Y2H2O2SeS (Pm)

Y2H2O2SeS was derived from LuHOSe (P21/m; itself a constructed crystal) by replacing Lu by In, then replacing 50% of the Se by S in an ordered pattern, then replacing In by Y.

How was it computed?
r2SCAN: meta-GGA DFT (our DFT code), gave the structure
HSE06: hybrid DFT (our DFT code), at the r2SCAN geometry
PBEsol: plane-wave DFT (our DFT code), relaxed for itself

Computing times, on virtual CPUs of a shared Intel Xeon server
Method | k-points | One run
r2SCAN (our DFT code) | 4×7×5 | 2.5 min on 1 CPU
PBEsol (our DFT code) | 4×7×5 | 83 s on 1 CPU
mBEEF (VASP) | 4×7×5 | not given
r2SCAN+D3(BJ)-ATM (our DFT code) | 4×7×5 | 2 min on 1 CPU
HSE06 (our DFT code) | 3×4×3 | 2.5 min on 1 CPU
DD-RSH-CAM (our DFT code) | 3×4×3 | 3 min on 1 CPU
One run is the wall time to compute the 8-atom cell from scratch, at fixed geometry with those k-points, plus any analysis of its bands, orbitals and charges, which differs between methods. One run of DD-RSH-CAM (our DFT code) leaves out the run for its permittivity.

The formation energy's elemental references include the S8 molecule.

Where are the atoms?
data_Y2H2O2SeS
_symmetry_space_group_name_H-M 'Pm'
_symmetry_Int_Tables_number 6
_cell_length_a 6.106
_cell_length_b 3.861
_cell_length_c 6.556
_cell_angle_alpha 90
_cell_angle_beta 110.65
_cell_angle_gamma 90
loop_
_atom_site_label
_atom_site_fract_x
_atom_site_fract_y
_atom_site_fract_z
H1 0.6693 0.5 0.8019
H2 0.3331 0 0.1998
O1 0.8417 0.5 0.8621
O2 0.1591 0 0.1388
S1 0.2726 0.5 0.6717
Se1 0.7098 0 0.3218
Y1 0.0068 0.5 0.2442
Y2 0.0074 0 0.7596

What does the calculation predict?
Property | r2SCAN | HSE06 | PBEsol
Band gap (eV) | 3.02 | 3.64 | 2.47
Formation energy (eV/atom) | −2.176 | n/a | −2.015
Volume per atom (Å³) | 18.08 | n/a | 17.47
Mean static permittivity | 9.8 | n/a | 10.9

In r2SCAN the gap is indirect; the valence edge is mainly Se p; the conduction edge is mainly Y d. The hybrid DD-RSH-CAM in our DFT code disagrees on the band gap, giving 4.57 eV.

What is known of its stability?
At 0 K, r2SCAN finds no imaginary vibration at the zone centre, though PBEsol finds almost no stiffness against one strain.